Relaxed structures: Fm-3m MgSe(100) on P41212 MgAs4(103)

8 cells of MgSe(100) on 1 of MgAs4(103), with [001] along [010]; the film is strained by +3.9% and −0.9% in the plane and −0.6% along its normal. The learned potential PET-MAD placed the film on the substrate, for up to three pairs of terminations. DFT then relaxed up to 6 Å on each side of the interface, with the rest of the substrate held and the rest of the film rigid, and the same atoms of each slab alone.

The interface (96 As, 80 Mg and 56 Se atoms), relaxed in r2SCAN+rVV10:
232
Lattice="5.4005 0 0 0 22.6622 0 0 0 53.76" pbc="T T F"
As 2.782 16.488 6.707
As 3.075 12.935 6.983
As 4.81 11.225 7.126
As 4.472 14.957 7.086
As 3.591 18.64 7.089
As 3.206 22.645 7.108
As 2.389 2.162 7.592
As 2.865 6.36 7.61
Mg 3.621 8.895 7.935
Mg 1.749 20.587 8.166
As 0.123 18.441 8.475
Mg 4.145 4.204 8.575
As 5.04 22.511 8.738
Mg 0.949 15.83 8.864
As 0.529 2.094 9.07
As 1.105 6.03 9.177
As 2.076 13.365 9.172
As 0.266 11.731 9.333
As 1.655 9.722 9.536
As 5.314 8.077 9.731
As 2.676 20.332 10.586
As 4.528 18.8 10.71
As 3.059 16.806 10.788
As 3.682 22.507 10.809
As 4.817 15.145 10.95
As 3.204 3.825 11.003
Mg 3.723 12.685 11.245
As 2.324 6.035 11.371
As 2.822 10.158 11.608
Mg 1.604 1.761 11.674
Mg 4.334 7.981 12.234
As 0.124 22.25 12.337
As 5.04 3.716 12.56
Mg 1.066 19.718 12.631
As 0.538 5.922 12.991
As 2.162 17.253 12.991
As 0.946 9.928 13.095
As 0.361 15.625 13.125
As 1.754 13.585 13.218
As 5.277 12.079 13.472
As 2.577 1.518 14.224
As 4.455 0.012 14.479
As 3.646 3.669 14.602
As 3.061 20.635 14.571
As 3.238 7.676 14.706
As 4.862 19.007 14.706
As 2.34 9.882 15.136
Mg 3.766 16.542 15.066
As 2.824 14.01 15.36
Mg 1.634 5.617 15.463
Mg 4.334 11.842 16.01
As 0.124 3.448 16.113
As 5.04 7.577 16.336
Mg 1.066 0.917 16.407
As 0.538 9.783 16.767
As 2.162 21.114 16.767
As 0.946 13.789 16.871
As 0.361 19.486 16.902
As 1.754 17.446 16.994
As 5.277 15.94 17.248
As 2.577 5.379 18
As 3.061 1.833 18.347
As 4.455 3.873 18.255
As 3.646 7.53 18.378
As 4.862 0.206 18.482
As 3.238 11.536 18.482
Mg 3.766 20.403 18.842
As 2.34 13.742 18.912
As 2.824 17.871 19.136
Mg 1.634 9.478 19.239
Mg 4.334 15.703 19.786
As 0.124 7.309 19.889
As 5.04 11.438 20.112
Mg 1.066 4.777 20.183
As 2.162 2.313 20.543
As 0.538 13.644 20.543
As 0.946 17.65 20.647
As 0.361 0.685 20.678
As 1.754 21.307 20.77
As 5.277 19.801 21.024
As 2.577 9.24 21.777
As 4.455 7.734 22.031
As 3.061 5.694 22.123
As 3.646 11.391 22.154
As 4.862 4.067 22.258
As 3.238 15.397 22.258
Mg 3.766 1.602 22.618
As 2.34 17.603 22.689
As 2.824 21.732 22.912
Mg 1.634 13.339 23.015
Mg 4.308 19.517 23.623
As 0.1 11.171 23.673
Mg 1.004 8.671 23.969
As 4.994 15.286 23.965
As 2.083 6.191 24.265
As 0.526 17.485 24.297
As 0.997 21.447 24.419
As 0.354 4.508 24.469
As 1.798 2.487 24.563
As 5.346 0.959 24.71
As 2.564 13.197 25.531
As 4.364 11.629 25.762
As 2.961 9.621 25.939
As 4.755 7.954 26.05
As 3.667 15.294 26.099
Mg 3.555 5.509 26.281
As 3.402 19.158 26.257
As 2.443 21.367 26.414
As 2.861 2.803 26.737
Mg 1.403 17.289 26.826
Mg 4.358 0.497 27.092
Mg 0.896 12.533 27.445
As 0.006 14.97 27.758
As 5.133 19.235 28.033
As 0.889 2.567 28.128
As 1.995 10.148 28.098
As 0.723 21.459 28.089
As 5.373 4.894 28.197
As 1.845 6.342 28.201
As 0.361 8.339 28.219
Se 1.854 2.237 30.32
Mg 4.672 14.139 30.328
Se 4.665 4.948 30.561
Mg 1.746 21.93 30.626
Se 2.008 13.85 30.667
Mg 4.554 19.329 30.691
Mg 2.031 5.708 30.825
Se 4.794 11.193 30.762
Se 4.424 22.305 30.819
Mg 4.763 8.611 30.87
Mg 2.115 11.096 30.872
Se 4.621 16.684 30.949
Se 1.9 19.306 30.895
Mg 4.625 2.225 30.969
Mg 1.923 16.599 31.038
Se 2.099 8.278 31.102
Se 1.988 5.149 33.424
Se 4.618 2.57 33.516
Se 4.728 8.049 33.536
Mg 4.724 11.246 33.483
Mg 1.981 13.852 33.458
Mg 1.926 19.381 33.524
Mg 4.569 22.169 33.494
Se 1.865 22.423 33.478
Mg 4.696 5.35 33.638
Mg 2.02 8.329 33.644
Se 2.019 11.053 33.578
Se 4.679 13.87 33.564
Se 1.942 16.614 33.641
Mg 4.641 16.629 33.567
Se 4.625 19.5 33.57
Mg 1.912 2.428 33.67
Se 1.958 2.498 36.267
Mg 4.658 2.498 36.267
Mg 1.958 5.331 36.267
Se 4.658 5.331 36.267
Se 1.958 8.163 36.267
Mg 4.658 8.163 36.267
Mg 1.958 10.996 36.267
Se 4.658 10.996 36.267
Se 1.958 13.829 36.267
Mg 4.658 13.829 36.267
Mg 1.958 16.662 36.267
Se 4.658 16.662 36.267
Se 1.958 19.494 36.267
Mg 4.658 19.494 36.267
Mg 1.958 22.327 36.267
Se 4.658 22.327 36.267
Mg 1.958 2.498 38.976
Se 4.658 2.498 38.976
Se 1.958 5.331 38.976
Mg 4.658 5.331 38.976
Mg 1.958 8.163 38.976
Se 4.658 8.163 38.976
Se 1.958 10.996 38.976
Mg 4.658 10.996 38.976
Mg 1.958 13.829 38.976
Se 4.658 13.829 38.976
Se 1.958 16.662 38.976
Mg 4.658 16.662 38.976
Mg 1.958 19.494 38.976
Se 4.658 19.494 38.976
Se 1.958 22.327 38.976
Mg 4.658 22.327 38.976
Se 1.958 2.498 41.686
Mg 4.658 2.498 41.686
Mg 1.958 5.331 41.686
Se 4.658 5.331 41.686
Se 1.958 8.163 41.686
Mg 4.658 8.163 41.686
Mg 1.958 10.996 41.686
Se 4.658 10.996 41.686
Se 1.958 13.829 41.686
Mg 4.658 13.829 41.686
Mg 1.958 16.662 41.686
Se 4.658 16.662 41.686
Se 1.958 19.494 41.686
Mg 4.658 19.494 41.686
Mg 1.958 22.327 41.686
Se 4.658 22.327 41.686
Se 4.659 2.493 44.355
Se 1.958 5.326 44.355
Se 4.659 8.159 44.355
Se 1.958 10.991 44.355
Se 4.659 13.824 44.355
Se 1.958 16.657 44.355
Se 4.659 19.49 44.355
Se 1.958 22.323 44.355
Mg 1.96 2.504 44.456
Mg 4.661 5.336 44.456
Mg 1.96 8.169 44.456
Mg 4.661 11.002 44.456
Mg 1.96 13.835 44.456
Mg 4.661 16.668 44.456
Mg 1.96 19.5 44.456
Mg 4.661 22.333 44.456
Mg 4.655 2.505 46.97
Mg 1.954 5.338 46.97
Mg 4.655 8.17 46.97
Mg 1.954 11.003 46.97
Mg 4.655 13.836 46.97
Mg 1.954 16.669 46.97
Mg 4.655 19.502 46.97
Mg 1.954 22.334 46.97
Se 1.953 2.497 47.175
Se 4.653 5.329 47.175
Se 1.953 8.162 47.175
Se 4.653 10.995 47.175
Se 1.953 13.828 47.175
Se 4.653 16.66 47.175
Se 1.953 19.493 47.175
Se 4.653 22.326 47.175

The strained slab of Fm-3m MgSe(100) alone (56 Mg and 56 Se atoms), relaxed in r2SCAN+rVV10:
112
Lattice="5.4005 0 0 0 22.6622 0 0 0 30.24" pbc="T T F"
Se 2.127 2.46 6.904
Se 4.827 5.293 6.904
Se 2.127 8.126 6.904
Se 4.827 10.959 6.904
Se 2.127 13.791 6.904
Se 4.827 16.624 6.904
Se 2.127 19.457 6.904
Se 4.827 22.29 6.904
Mg 4.827 2.464 7.13
Mg 2.127 5.297 7.13
Mg 4.827 8.13 7.13
Mg 2.127 10.962 7.13
Mg 4.827 13.795 7.13
Mg 2.127 16.628 7.13
Mg 4.827 19.461 7.13
Mg 2.127 22.293 7.13
Mg 2.128 2.462 9.64
Mg 4.828 5.295 9.64
Mg 2.128 8.128 9.64
Mg 4.828 10.96 9.64
Mg 2.128 13.793 9.64
Mg 4.828 16.626 9.64
Mg 2.128 19.459 9.64
Mg 4.828 22.292 9.64
Se 4.828 2.461 9.731
Se 2.127 5.293 9.731
Se 4.828 8.126 9.731
Se 2.127 10.959 9.731
Se 4.828 13.792 9.731
Se 2.127 16.624 9.731
Se 4.828 19.457 9.731
Se 2.127 22.29 9.731
Se 2.129 2.463 12.41
Mg 4.829 2.463 12.41
Mg 2.129 5.295 12.41
Se 4.829 5.295 12.41
Se 2.129 8.128 12.41
Mg 4.829 8.128 12.41
Mg 2.129 10.961 12.41
Se 4.829 10.961 12.41
Se 2.129 13.794 12.41
Mg 4.829 13.794 12.41
Mg 2.129 16.627 12.41
Se 4.829 16.627 12.41
Se 2.129 19.459 12.41
Mg 4.829 19.459 12.41
Mg 2.129 22.292 12.41
Se 4.829 22.292 12.41
Mg 2.129 2.463 15.12
Se 4.829 2.463 15.12
Se 2.129 5.295 15.12
Mg 4.829 5.295 15.12
Mg 2.129 8.128 15.12
Se 4.829 8.128 15.12
Se 2.129 10.961 15.12
Mg 4.829 10.961 15.12
Mg 2.129 13.794 15.12
Se 4.829 13.794 15.12
Se 2.129 16.627 15.12
Mg 4.829 16.627 15.12
Mg 2.129 19.459 15.12
Se 4.829 19.459 15.12
Se 2.129 22.292 15.12
Mg 4.829 22.292 15.12
Se 2.129 2.463 17.83
Mg 4.829 2.463 17.83
Mg 2.129 5.295 17.83
Se 4.829 5.295 17.83
Se 2.129 8.128 17.83
Mg 4.829 8.128 17.83
Mg 2.129 10.961 17.83
Se 4.829 10.961 17.83
Se 2.129 13.794 17.83
Mg 4.829 13.794 17.83
Mg 2.129 16.627 17.83
Se 4.829 16.627 17.83
Se 2.129 19.459 17.83
Mg 4.829 19.459 17.83
Mg 2.129 22.292 17.83
Se 4.829 22.292 17.83
Se 4.829 2.458 20.498
Se 2.129 5.291 20.498
Se 4.829 8.123 20.498
Se 2.129 10.956 20.498
Se 4.829 13.789 20.498
Se 2.129 16.622 20.498
Se 4.829 19.455 20.498
Se 2.129 22.287 20.498
Mg 2.131 2.469 20.599
Mg 4.831 5.301 20.599
Mg 2.131 8.134 20.599
Mg 4.831 10.967 20.599
Mg 2.131 13.8 20.599
Mg 4.831 16.632 20.599
Mg 2.131 19.465 20.599
Mg 4.831 22.298 20.599
Mg 4.825 2.47 23.113
Mg 2.125 5.303 23.113
Mg 4.825 8.135 23.113
Mg 2.125 10.968 23.113
Mg 4.825 13.801 23.113
Mg 2.125 16.634 23.113
Mg 4.825 19.466 23.113
Mg 2.125 22.299 23.113
Se 2.123 2.462 23.319
Se 4.824 5.294 23.319
Se 2.123 8.127 23.319
Se 4.824 10.96 23.319
Se 2.123 13.793 23.319
Se 4.824 16.625 23.319
Se 2.123 19.458 23.319
Se 4.824 22.291 23.319

The interface (96 As, 80 Mg and 56 Se atoms), relaxed in r2SCAN+rVV10:
232
Lattice="5.4005 0 0 0 22.6622 0 0 0 56" pbc="T T F"
As 1.636 2.958 6.749
As 1.744 5.447 6.846
As 5.091 4.253 7.285
As 2.862 12.7 8.17
As 3.184 22.543 8.348
As 4.628 11.218 8.449
As 2.414 2.11 8.954
As 2.765 6.189 8.976
Mg 3.554 8.75 9.198
As 0.03 18.384 9.545
Mg 1.513 20.619 9.588
Mg 4.323 4.029 9.818
As 4.935 22.468 10.022
As 2.07 13.465 10.298
Mg 1.09 16.15 10.447
As 0.527 1.971 10.461
As 0.955 6.01 10.576
As 0.218 11.796 10.595
As 1.629 9.77 10.767
As 5.285 8.143 11.037
As 4.646 18.792 11.798
As 2.699 20.279 11.866
As 3.152 16.83 12.092
As 3.65 22.461 12.131
As 3.225 3.824 12.247
As 4.836 15.113 12.235
Mg 3.676 12.701 12.52
As 2.334 6.024 12.641
Mg 1.628 1.733 12.944
As 2.802 10.166 12.853
Mg 4.334 7.981 13.509
As 0.124 22.25 13.612
As 5.04 3.716 13.835
Mg 1.066 19.718 13.906
As 0.538 5.922 14.266
As 2.162 17.253 14.266
As 0.946 9.928 14.37
As 0.361 15.625 14.401
As 1.754 13.585 14.493
As 5.277 12.079 14.747
As 2.577 1.518 15.5
As 4.455 0.012 15.754
As 3.061 20.635 15.846
As 3.646 3.669 15.877
As 3.238 7.676 15.981
As 4.862 19.007 15.981
Mg 3.766 16.542 16.341
As 2.34 9.882 16.412
As 2.824 14.01 16.635
Mg 1.634 5.617 16.738
Mg 4.334 11.842 17.285
As 0.124 3.448 17.388
As 5.04 7.577 17.611
Mg 1.066 0.917 17.682
As 0.538 9.783 18.042
As 2.162 21.114 18.042
As 0.946 13.789 18.146
As 0.361 19.486 18.177
As 1.754 17.446 18.269
As 5.277 15.94 18.523
As 2.577 5.379 19.276
As 4.455 3.873 19.53
As 3.061 1.833 19.622
As 3.646 7.53 19.653
As 4.862 0.206 19.757
As 3.238 11.536 19.757
Mg 3.766 20.403 20.117
As 2.34 13.742 20.188
As 2.824 17.871 20.411
Mg 1.634 9.478 20.514
Mg 4.334 15.703 21.061
As 0.124 7.309 21.164
As 5.04 11.438 21.388
Mg 1.066 4.777 21.458
As 2.162 2.313 21.818
As 0.538 13.644 21.818
As 0.946 17.65 21.922
As 0.361 0.685 21.953
As 1.754 21.307 22.045
As 5.277 19.801 22.3
As 2.577 9.24 23.052
As 4.455 7.734 23.306
As 3.061 5.694 23.398
As 3.646 11.391 23.429
As 4.862 4.067 23.533
As 3.238 15.397 23.534
Mg 3.766 1.602 23.893
As 2.34 17.603 23.964
As 2.824 21.732 24.187
Mg 1.634 13.339 24.29
Mg 4.33 19.607 24.873
As 0.1 11.151 24.958
As 5.062 15.274 25.107
Mg 0.979 8.61 25.262
As 0.493 17.496 25.537
As 2.177 6.201 25.593
As 0.455 4.496 25.72
As 0.947 21.531 25.69
As 5.355 1.042 25.992
As 1.908 2.518 26.035
As 2.583 13.04 26.756
As 4.463 11.566 27.121
As 3.627 15.217 27.079
As 2.995 9.561 27.196
Mg 3.829 5.156 27.437
As 3.254 19.344 27.434
As 4.801 7.894 27.535
As 2.232 21.519 27.808
Mg 1.546 17.284 27.943
Mg 4.184 0.766 28.329
As 2.615 2.978 28.322
As 5.25 15.101 28.835
As 5.167 19.24 28.949
Mg 1.655 13.206 29.204
As 2.047 10.151 29.398
As 0.488 21.511 29.501
As 0.031 9.048 29.58
As 2.231 16.942 30.393
As 3.481 14.814 30.455
As 3.786 18.719 30.997
Se 4.126 0.473 32.821
Se 1.45 3.19 32.847
Se 4.17 5.996 32.821
Se 4.192 11.504 32.845
Se 1.493 8.757 32.939
Mg 1.424 0.308 33.049
Se 1.441 14.245 32.989
Mg 4.196 14.244 32.955
Mg 1.621 16.971 33.004
Se 4.417 17.266 32.954
Se 1.376 20.267 33.013
Mg 4.149 3.233 33.072
Mg 1.469 5.933 33.087
Mg 4.194 8.76 33.054
Mg 1.494 11.498 33.143
Mg 4.083 20.498 33.087
Mg 4.149 0.407 35.617
Mg 1.458 3.159 35.592
Mg 4.169 6.007 35.604
Mg 1.478 8.781 35.645
Mg 4.181 11.63 35.601
Se 4.167 14.517 35.64
Se 1.511 17.298 35.648
Mg 1.434 20.169 35.623
Se 1.45 0.387 35.692
Se 4.159 3.195 35.689
Se 1.468 5.976 35.696
Se 4.178 8.799 35.696
Se 1.48 11.605 35.733
Mg 1.466 14.436 35.657
Mg 4.203 17.434 35.715
Se 4.135 20.2 35.707
Mg 1.469 0.328 38.381
Se 4.169 0.328 38.381
Se 1.469 3.161 38.381
Mg 4.169 3.161 38.381
Mg 1.469 5.994 38.381
Se 4.169 5.994 38.381
Se 1.469 8.826 38.381
Mg 4.169 8.826 38.381
Mg 1.469 11.659 38.381
Se 4.169 11.659 38.381
Se 1.469 14.492 38.381
Mg 4.169 14.492 38.381
Mg 1.469 17.325 38.381
Se 4.169 17.325 38.381
Se 1.469 20.157 38.381
Mg 4.169 20.157 38.381
Se 1.469 0.328 41.091
Mg 4.169 0.328 41.091
Mg 1.469 3.161 41.091
Se 4.169 3.161 41.091
Se 1.469 5.994 41.091
Mg 4.169 5.994 41.091
Mg 1.469 8.826 41.091
Se 4.169 8.826 41.091
Se 1.469 11.659 41.091
Mg 4.169 11.659 41.091
Mg 1.469 14.492 41.091
Se 4.169 14.492 41.091
Se 1.469 17.325 41.091
Mg 4.169 17.325 41.091
Mg 1.469 20.157 41.091
Se 4.169 20.157 41.091
Mg 1.469 0.328 43.801
Se 4.169 0.328 43.801
Se 1.469 3.161 43.801
Mg 4.169 3.161 43.801
Mg 1.469 5.994 43.801
Se 4.169 5.994 43.801
Se 1.469 8.826 43.801
Mg 4.169 8.826 43.801
Mg 1.469 11.659 43.801
Se 4.169 11.659 43.801
Se 1.469 14.492 43.801
Mg 4.169 14.492 43.801
Mg 1.469 17.325 43.801
Se 4.169 17.325 43.801
Se 1.469 20.157 43.801
Mg 4.169 20.157 43.801
Se 1.469 0.323 46.469
Se 4.169 3.156 46.469
Se 1.469 5.989 46.469
Se 4.169 8.822 46.469
Se 1.469 11.654 46.469
Se 4.169 14.487 46.469
Se 1.469 17.32 46.469
Se 4.169 20.153 46.469
Mg 4.171 0.334 46.57
Mg 1.471 3.167 46.57
Mg 4.171 5.999 46.57
Mg 1.471 8.832 46.57
Mg 4.171 11.665 46.57
Mg 1.471 14.498 46.57
Mg 4.171 17.331 46.57
Mg 1.471 20.163 46.57
Mg 1.465 0.335 49.084
Mg 4.166 3.168 49.084
Mg 1.465 6.001 49.084
Mg 4.166 8.833 49.084
Mg 1.465 11.666 49.084
Mg 4.166 14.499 49.084
Mg 1.465 17.332 49.084
Mg 4.166 20.164 49.084
Se 4.164 0.327 49.29
Se 1.464 3.16 49.29
Se 4.164 5.992 49.29
Se 1.464 8.825 49.29
Se 4.164 11.658 49.29
Se 1.464 14.491 49.29
Se 4.164 17.323 49.29
Se 1.464 20.156 49.29
